Relaxed structures from a DFT study of Ag on Cu's site at the 1/2⟨110⟩ edge dislocation in Cu (Fm-3m)

They can include metastable forms and reference structures, such as a clean host or a free molecule. Learned potentials proposed many of the starting structures, and made any amorphous part.

The host alone in the perfect supercell (Cu288), relaxed in PBEsol:
288
Lattice="20.1574 0 0 10.0787 18.5157 0 0 0 8.7284" pbc="T T T"
Cu 0 0 0
Cu 2.52 0 0
Cu 5.039 0 0
Cu 7.559 0 0
Cu 10.079 0 0
Cu 12.598 0 0
Cu 15.118 0 0
Cu 17.638 0 0
Cu 5.039 6.172 0
Cu 7.559 6.172 0
Cu 10.079 6.172 0
Cu 12.598 6.172 0
Cu 15.118 6.172 0
Cu 17.638 6.172 0
Cu 20.157 6.172 0
Cu 22.677 6.172 0
Cu 7.559 12.344 0
Cu 10.079 12.344 0
Cu 12.598 12.344 0
Cu 15.118 12.344 0
Cu 17.638 12.344 0
Cu 20.157 12.344 0
Cu 22.677 12.344 0
Cu 25.197 12.344 0
Cu 1.26 2.057 0.727
Cu 3.78 2.057 0.727
Cu 6.299 2.057 0.727
Cu 8.819 2.057 0.727
Cu 11.338 2.057 0.727
Cu 13.858 2.057 0.727
Cu 16.378 2.057 0.727
Cu 18.898 2.057 0.727
Cu 6.299 8.229 0.727
Cu 8.819 8.229 0.727
Cu 11.338 8.229 0.727
Cu 13.858 8.229 0.727
Cu 16.378 8.229 0.727
Cu 18.898 8.229 0.727
Cu 21.417 8.229 0.727
Cu 23.937 8.229 0.727
Cu 8.819 14.401 0.727
Cu 11.338 14.401 0.727
Cu 13.858 14.401 0.727
Cu 16.378 14.401 0.727
Cu 18.898 14.401 0.727
Cu 21.417 14.401 0.727
Cu 23.937 14.401 0.727
Cu 26.457 14.401 0.727
Cu 2.52 4.115 1.455
Cu 5.039 4.115 1.455
Cu 7.559 4.115 1.455
Cu 10.079 4.115 1.455
Cu 12.598 4.115 1.455
Cu 15.118 4.115 1.455
Cu 17.638 4.115 1.455
Cu 20.157 4.115 1.455
Cu 7.559 10.287 1.455
Cu 10.079 10.287 1.455
Cu 12.598 10.287 1.455
Cu 15.118 10.287 1.455
Cu 17.638 10.287 1.455
Cu 20.157 10.287 1.455
Cu 22.677 10.287 1.455
Cu 25.197 10.287 1.455
Cu 10.079 16.458 1.455
Cu 12.598 16.458 1.455
Cu 15.118 16.458 1.455
Cu 17.638 16.458 1.455
Cu 20.157 16.458 1.455
Cu 22.677 16.458 1.455
Cu 25.197 16.458 1.455
Cu 27.716 16.458 1.455
Cu 1.26 0 2.182
Cu 3.78 0 2.182
Cu 6.299 0 2.182
Cu 8.819 0 2.182
Cu 11.338 0 2.182
Cu 13.858 0 2.182
Cu 16.378 0 2.182
Cu 18.898 0 2.182
Cu 3.779 6.172 2.182
Cu 6.299 6.172 2.182
Cu 8.819 6.172 2.182
Cu 11.338 6.172 2.182
Cu 13.858 6.172 2.182
Cu 16.378 6.172 2.182
Cu 18.898 6.172 2.182
Cu 21.417 6.172 2.182
Cu 8.819 12.344 2.182
Cu 11.338 12.344 2.182
Cu 13.858 12.344 2.182
Cu 16.378 12.344 2.182
Cu 18.898 12.344 2.182
Cu 21.417 12.344 2.182
Cu 23.937 12.344 2.182
Cu 26.457 12.344 2.182
Cu 2.52 2.057 2.909
Cu 5.039 2.057 2.909
Cu 7.559 2.057 2.909
Cu 10.079 2.057 2.909
Cu 12.598 2.057 2.909
Cu 15.118 2.057 2.909
Cu 17.638 2.057 2.909
Cu 20.157 2.057 2.909
Cu 5.039 8.229 2.909
Cu 7.559 8.229 2.909
Cu 10.079 8.229 2.909
Cu 12.598 8.229 2.909
Cu 15.118 8.229 2.909
Cu 17.638 8.229 2.909
Cu 20.157 8.229 2.909
Cu 22.677 8.229 2.909
Cu 10.079 14.401 2.909
Cu 12.598 14.401 2.909
Cu 15.118 14.401 2.909
Cu 17.638 14.401 2.909
Cu 20.157 14.401 2.909
Cu 22.677 14.401 2.909
Cu 25.197 14.401 2.909
Cu 27.716 14.401 2.909
Cu 3.78 4.115 3.637
Cu 6.299 4.115 3.637
Cu 8.819 4.115 3.637
Cu 11.339 4.115 3.637
Cu 13.858 4.115 3.637
Cu 16.378 4.115 3.637
Cu 18.898 4.115 3.637
Cu 21.417 4.115 3.637
Cu 6.299 10.287 3.637
Cu 8.819 10.287 3.637
Cu 11.338 10.287 3.637
Cu 13.858 10.287 3.637
Cu 16.378 10.287 3.637
Cu 18.897 10.287 3.637
Cu 21.417 10.287 3.637
Cu 23.937 10.287 3.637
Cu 11.338 16.458 3.637
Cu 13.858 16.458 3.637
Cu 16.378 16.458 3.637
Cu 18.898 16.458 3.637
Cu 21.417 16.458 3.637
Cu 23.937 16.458 3.637
Cu 26.457 16.458 3.637
Cu 28.976 16.458 3.637
Cu 0 0 4.364
Cu 2.52 0 4.364
Cu 5.039 0 4.364
Cu 7.559 0 4.364
Cu 10.079 0 4.364
Cu 12.598 0 4.364
Cu 15.118 0 4.364
Cu 17.638 0 4.364
Cu 5.039 6.172 4.364
Cu 7.559 6.172 4.364
Cu 10.079 6.172 4.364
Cu 12.598 6.172 4.364
Cu 15.118 6.172 4.364
Cu 17.638 6.172 4.364
Cu 20.157 6.172 4.364
Cu 22.677 6.172 4.364
Cu 7.559 12.344 4.364
Cu 10.079 12.344 4.364
Cu 12.598 12.344 4.364
Cu 15.118 12.344 4.364
Cu 17.638 12.344 4.364
Cu 20.157 12.344 4.364
Cu 22.677 12.344 4.364
Cu 25.197 12.344 4.364
Cu 1.26 2.057 5.092
Cu 3.78 2.057 5.092
Cu 6.299 2.057 5.092
Cu 8.819 2.057 5.092
Cu 11.338 2.057 5.092
Cu 13.858 2.057 5.092
Cu 16.378 2.057 5.092
Cu 18.898 2.057 5.092
Cu 6.299 8.229 5.092
Cu 8.819 8.229 5.092
Cu 11.338 8.229 5.092
Cu 13.858 8.229 5.092
Cu 16.378 8.229 5.092
Cu 18.898 8.229 5.092
Cu 21.417 8.229 5.092
Cu 23.937 8.229 5.092
Cu 8.819 14.401 5.092
Cu 11.338 14.401 5.092
Cu 13.858 14.401 5.092
Cu 16.378 14.401 5.092
Cu 18.898 14.401 5.092
Cu 21.417 14.401 5.092
Cu 23.937 14.401 5.092
Cu 26.457 14.401 5.092
Cu 2.52 4.115 5.819
Cu 5.039 4.115 5.819
Cu 7.559 4.115 5.819
Cu 10.079 4.115 5.819
Cu 12.598 4.115 5.819
Cu 15.118 4.115 5.819
Cu 17.638 4.115 5.819
Cu 20.157 4.115 5.819
Cu 7.559 10.287 5.819
Cu 10.079 10.287 5.819
Cu 12.598 10.287 5.819
Cu 15.118 10.287 5.819
Cu 17.638 10.287 5.819
Cu 20.157 10.287 5.819
Cu 22.677 10.287 5.819
Cu 25.197 10.287 5.819
Cu 10.079 16.458 5.819
Cu 12.598 16.458 5.819
Cu 15.118 16.458 5.819
Cu 17.638 16.458 5.819
Cu 20.157 16.458 5.819
Cu 22.677 16.458 5.819
Cu 25.197 16.458 5.819
Cu 27.716 16.458 5.819
Cu 1.26 0 6.546
Cu 3.78 0 6.546
Cu 6.299 0 6.546
Cu 8.819 0 6.546
Cu 11.338 0 6.546
Cu 13.858 0 6.546
Cu 16.378 0 6.546
Cu 18.898 0 6.546
Cu 3.779 6.172 6.546
Cu 6.299 6.172 6.546
Cu 8.819 6.172 6.546
Cu 11.338 6.172 6.546
Cu 13.858 6.172 6.546
Cu 16.378 6.172 6.546
Cu 18.898 6.172 6.546
Cu 21.417 6.172 6.546
Cu 8.819 12.344 6.546
Cu 11.338 12.344 6.546
Cu 13.858 12.344 6.546
Cu 16.378 12.344 6.546
Cu 18.898 12.344 6.546
Cu 21.417 12.344 6.546
Cu 23.937 12.344 6.546
Cu 26.457 12.344 6.546
Cu 2.52 2.057 7.274
Cu 5.039 2.057 7.274
Cu 7.559 2.057 7.274
Cu 10.079 2.057 7.274
Cu 12.598 2.057 7.274
Cu 15.118 2.057 7.274
Cu 17.638 2.057 7.274
Cu 20.157 2.057 7.274
Cu 5.039 8.229 7.274
Cu 7.559 8.229 7.274
Cu 10.079 8.229 7.274
Cu 12.598 8.229 7.274
Cu 15.118 8.229 7.274
Cu 17.638 8.229 7.274
Cu 20.157 8.229 7.274
Cu 22.677 8.229 7.274
Cu 10.079 14.401 7.274
Cu 12.598 14.401 7.274
Cu 15.118 14.401 7.274
Cu 17.638 14.401 7.274
Cu 20.157 14.401 7.274
Cu 22.677 14.401 7.274
Cu 25.197 14.401 7.274
Cu 27.716 14.401 7.274
Cu 3.78 4.115 8.001
Cu 6.299 4.115 8.001
Cu 8.819 4.115 8.001
Cu 11.339 4.115 8.001
Cu 13.858 4.115 8.001
Cu 16.378 4.115 8.001
Cu 18.898 4.115 8.001
Cu 21.417 4.115 8.001
Cu 6.299 10.287 8.001
Cu 8.819 10.287 8.001
Cu 11.338 10.287 8.001
Cu 13.858 10.287 8.001
Cu 16.378 10.287 8.001
Cu 18.897 10.287 8.001
Cu 21.417 10.287 8.001
Cu 23.937 10.287 8.001
Cu 11.338 16.458 8.001
Cu 13.858 16.458 8.001
Cu 16.378 16.458 8.001
Cu 18.898 16.458 8.001
Cu 21.417 16.458 8.001
Cu 23.937 16.458 8.001
Cu 26.457 16.458 8.001
Cu 28.976 16.458 8.001

The defect in the perfect supercell (AgCu287), relaxed in PBEsol with the first 48 atoms held:
288
Lattice="20.1574 0 0 10.0787 18.5157 0 0 0 8.7284" pbc="T T T"
Cu 5.039 6.172 0
Cu 7.559 6.172 0
Cu 10.079 6.172 0
Cu 12.598 6.172 0
Cu 8.819 2.057 0.727
Cu 16.378 8.229 0.727
Cu 18.898 8.229 0.727
Cu 21.417 8.229 0.727
Cu 18.898 14.401 0.727
Cu 7.559 4.115 1.455
Cu 10.079 4.115 1.455
Cu 17.638 10.287 1.455
Cu 20.157 10.287 1.455
Cu 8.819 0 2.182
Cu 6.299 6.172 2.182
Cu 8.819 6.172 2.182
Cu 11.339 6.172 2.182
Cu 18.898 12.344 2.182
Cu 15.118 8.229 2.91
Cu 17.638 8.229 2.91
Cu 20.157 8.229 2.91
Cu 22.677 8.229 2.91
Cu 8.819 4.115 3.637
Cu 18.898 10.287 3.637
Cu 5.039 6.172 4.364
Cu 7.559 6.172 4.364
Cu 10.079 6.172 4.364
Cu 12.598 6.172 4.364
Cu 8.819 2.057 5.092
Cu 16.378 8.229 5.092
Cu 18.898 8.229 5.092
Cu 21.417 8.229 5.092
Cu 18.898 14.401 5.092
Cu 7.559 4.115 5.819
Cu 10.079 4.115 5.819
Cu 17.638 10.287 5.819
Cu 20.157 10.287 5.819
Cu 8.819 0 6.546
Cu 6.299 6.172 6.546
Cu 8.819 6.172 6.546
Cu 11.339 6.172 6.546
Cu 18.898 12.344 6.546
Cu 15.118 8.229 7.274
Cu 17.638 8.229 7.274
Cu 20.157 8.229 7.274
Cu 22.677 8.229 7.274
Cu 8.819 4.115 8.001
Cu 18.898 10.287 8.001
Cu 2.535 0.008 0.001
Cu 5.047 0.003 0.002
Cu 7.561 0.001 0
Cu 10.076 0.001 0
Cu 12.59 0.003 0.001
Cu 15.101 0.008 0.001
Cu 0.031 0.052 0.011
Cu 17.605 0.052 0.011
Cu 15.117 6.175 0
Cu 22.678 6.175 0
Cu 7.556 12.326 0.005
Cu 10.081 12.326 0.005
Cu 12.599 12.342 0.001
Cu 17.639 12.343 -0.001
Cu 20.157 12.343 -0.001
Cu 25.196 12.342 0
Cu 1.271 2.076 0.729
Cu 3.786 2.062 0.729
Cu 6.302 2.059 0.728
Cu 11.336 2.059 0.728
Cu 13.852 2.062 0.729
Cu 16.366 2.076 0.728
Cu 18.897 2.076 0.723
Cu 6.298 8.227 0.729
Cu 8.819 8.225 0.729
Cu 11.339 8.227 0.729
Cu 13.858 8.23 0.728
Cu 23.937 8.23 0.728
Cu 11.339 14.402 0.728
Cu 13.862 14.401 0.726
Cu 16.38 14.4 0.726
Cu 21.415 14.4 0.726
Cu 23.933 14.401 0.725
Cu 26.456 14.402 0.728
Cu 8.818 14.351 0.765
Cu 2.524 4.121 1.456
Cu 5.041 4.117 1.455
Cu 12.596 4.117 1.455
Cu 15.114 4.122 1.456
Cu 17.636 4.124 1.452
Cu 20.159 4.124 1.452
Cu 7.558 10.279 1.459
Cu 10.079 10.279 1.459
Cu 12.598 10.287 1.456
Cu 15.119 10.286 1.454
Cu 22.676 10.286 1.454
Cu 25.197 10.287 1.456
Cu 10.111 16.46 1.5
Cu 12.618 16.461 1.457
Cu 15.128 16.459 1.455
Cu 17.64 16.459 1.455
Cu 20.154 16.459 1.455
Cu 22.667 16.459 1.455
Cu 25.177 16.461 1.456
Cu 27.682 16.459 1.499
Cu 1.274 0.009 2.183
Cu 3.788 0.003 2.185
Cu 6.303 0.002 2.184
Cu 11.334 0.002 2.183
Cu 13.849 0.003 2.184
Cu 16.363 0.009 2.183
Cu 18.897 0.003 2.169
Cu 3.781 6.174 2.183
Cu 13.857 6.175 2.183
Cu 16.377 6.175 2.182
Cu 18.898 6.176 2.18
Cu 21.418 6.175 2.182
Cu 8.819 12.327 2.197
Cu 11.338 12.343 2.185
Cu 13.86 12.343 2.18
Cu 16.379 12.343 2.181
Cu 21.416 12.343 2.181
Cu 23.935 12.343 2.18
Cu 26.456 12.343 2.184
Cu 2.525 2.062 2.911
Cu 5.043 2.06 2.911
Cu 7.56 2.058 2.91
Cu 10.077 2.058 2.91
Cu 12.595 2.06 2.911
Cu 15.112 2.062 2.911
Cu 17.636 2.063 2.9
Cu 20.159 2.062 2.9
Cu 5.039 8.23 2.91
Cu 7.559 8.227 2.911
Cu 10.079 8.227 2.912
Cu 12.598 8.23 2.91
Cu 10.082 14.395 2.925
Cu 12.604 14.399 2.906
Cu 15.122 14.4 2.907
Cu 17.639 14.4 2.908
Cu 20.156 14.4 2.908
Cu 22.673 14.4 2.907
Cu 25.19 14.399 2.906
Cu 27.712 14.395 2.925
Cu 3.781 4.116 3.638
Cu 6.3 4.116 3.638
Cu 11.337 4.116 3.638
Cu 13.856 4.117 3.637
Cu 16.377 4.116 3.634
Cu 18.897 4.121 3.63
Cu 21.418 4.116 3.634
Cu 6.299 10.285 3.639
Cu 8.819 10.28 3.643
Cu 11.339 10.285 3.639
Cu 13.86 10.285 3.636
Cu 16.379 10.285 3.636
Cu 21.416 10.285 3.636
Cu 23.935 10.285 3.636
Cu 11.361 16.458 3.636
Cu 13.871 16.458 3.636
Cu 16.383 16.458 3.637
Cu 18.897 16.458 3.637
Cu 21.412 16.459 3.636
Cu 23.924 16.459 3.635
Cu 26.433 16.459 3.635
Cu 28.976 16.459 3.635
Cu 0.003 0.006 4.347
Cu 17.633 0.007 4.346
Cu 2.525 0.002 4.366
Cu 5.043 0.001 4.366
Cu 7.56 0.001 4.365
Cu 10.077 0.001 4.365
Cu 12.594 0.001 4.366
Cu 15.111 0.002 4.366
Cu 15.118 6.172 4.363
Cu 17.637 6.175 4.362
Cu 20.158 6.174 4.362
Cu 22.677 6.171 4.364
Cu 7.557 12.339 4.372
Cu 10.08 12.339 4.372
Cu 12.604 12.339 4.362
Cu 15.122 12.341 4.362
Cu 17.639 12.343 4.363
Cu 20.156 12.343 4.363
Cu 22.673 12.341 4.362
Cu 25.191 12.339 4.361
Cu 1.26 2.058 5.088
Cu 3.781 2.058 5.093
Cu 6.3 2.058 5.093
Cu 11.337 2.058 5.093
Cu 13.856 2.058 5.092
Cu 16.378 2.059 5.088
Cu 18.897 2.074 5.075
Cu 6.298 8.226 5.092
Cu 8.819 8.225 5.093
Cu 11.34 8.226 5.092
Cu 13.86 8.227 5.091
Cu 23.935 8.227 5.091
Cu 8.819 14.399 5.103
Cu 11.353 14.392 5.089
Cu 13.867 14.398 5.088
Cu 16.382 14.399 5.09
Cu 21.413 14.399 5.089
Cu 23.928 14.398 5.088
Cu 26.442 14.392 5.089
Cu 2.519 4.114 5.817
Cu 5.04 4.115 5.819
Cu 12.598 4.115 5.819
Cu 15.118 4.115 5.817
Cu 17.637 4.122 5.814
Cu 20.158 4.122 5.814
Cu 7.557 10.277 5.821
Cu 10.08 10.277 5.821
Cu 12.603 10.28 5.818
Cu 15.12 10.284 5.818
Cu 22.675 10.284 5.818
Cu 25.192 10.28 5.817
Cu 10.112 16.457 5.771
Cu 12.618 16.456 5.816
Cu 15.128 16.457 5.818
Cu 17.64 16.458 5.818
Cu 20.154 16.458 5.818
Cu 22.666 16.458 5.817
Cu 25.177 16.456 5.815
Cu 27.683 16.458 5.77
Cu 1.26 -0.001 6.544
Cu 3.783 0 6.547
Cu 6.302 0.001 6.547
Cu 11.336 0.001 6.547
Cu 13.854 0.001 6.547
Cu 16.377 0 6.543
Cu 18.897 0.05 6.507
Cu 3.779 6.171 6.546
Cu 13.858 6.171 6.546
Cu 16.377 6.174 6.545
Cu 18.898 6.176 6.544
Cu 21.418 6.174 6.545
Cu 8.819 12.325 6.549
Cu 11.35 12.325 6.544
Cu 13.864 12.339 6.544
Cu 16.381 12.342 6.545
Cu 21.415 12.342 6.545
Cu 23.931 12.339 6.544
Cu 26.445 12.325 6.544
Cu 2.52 2.058 7.272
Cu 5.04 2.058 7.274
Cu 7.559 2.058 7.274
Cu 10.078 2.058 7.274
Cu 12.597 2.058 7.274
Cu 15.117 2.059 7.272
Cu 17.635 2.075 7.267
Cu 20.16 2.075 7.267
Cu 5.038 8.226 7.274
Cu 7.558 8.225 7.275
Cu 10.079 8.225 7.275
Cu 12.6 8.226 7.274
Cu 10.111 14.349 7.261
Cu 27.685 14.349 7.261
Cu 12.614 14.393 7.271
Cu 15.126 14.399 7.271
Cu 17.64 14.4 7.273
Cu 20.155 14.4 7.273
Cu 22.669 14.399 7.271
Cu 25.18 14.393 7.271
Cu 3.78 4.115 8.001
Cu 6.299 4.115 8.001
Cu 11.338 4.115 8.001
Cu 13.858 4.116 8.001
Cu 16.375 4.123 7.999
Cu 18.897 4.125 7.997
Cu 21.419 4.122 7.999
Cu 6.297 10.279 8.003
Cu 8.819 10.276 8.004
Cu 11.341 10.279 8.003
Cu 13.859 10.286 8.001
Cu 16.378 10.286 8.001
Cu 21.417 10.286 8.001
Cu 23.936 10.286 8.001
Cu 11.401 16.458 8.001
Cu 13.882 16.458 8.001
Cu 16.387 16.458 8.001
Cu 18.897 16.458 8.001
Cu 21.408 16.458 8.001
Cu 23.912 16.458 8
Cu 26.393 16.458 7.999
Ag 28.976 16.458 7.999
Cu 17.637 6.176 8.727
Cu 20.158 6.176 8.727
Cu 15.119 12.343 8.728
Cu 22.676 12.343 8.727
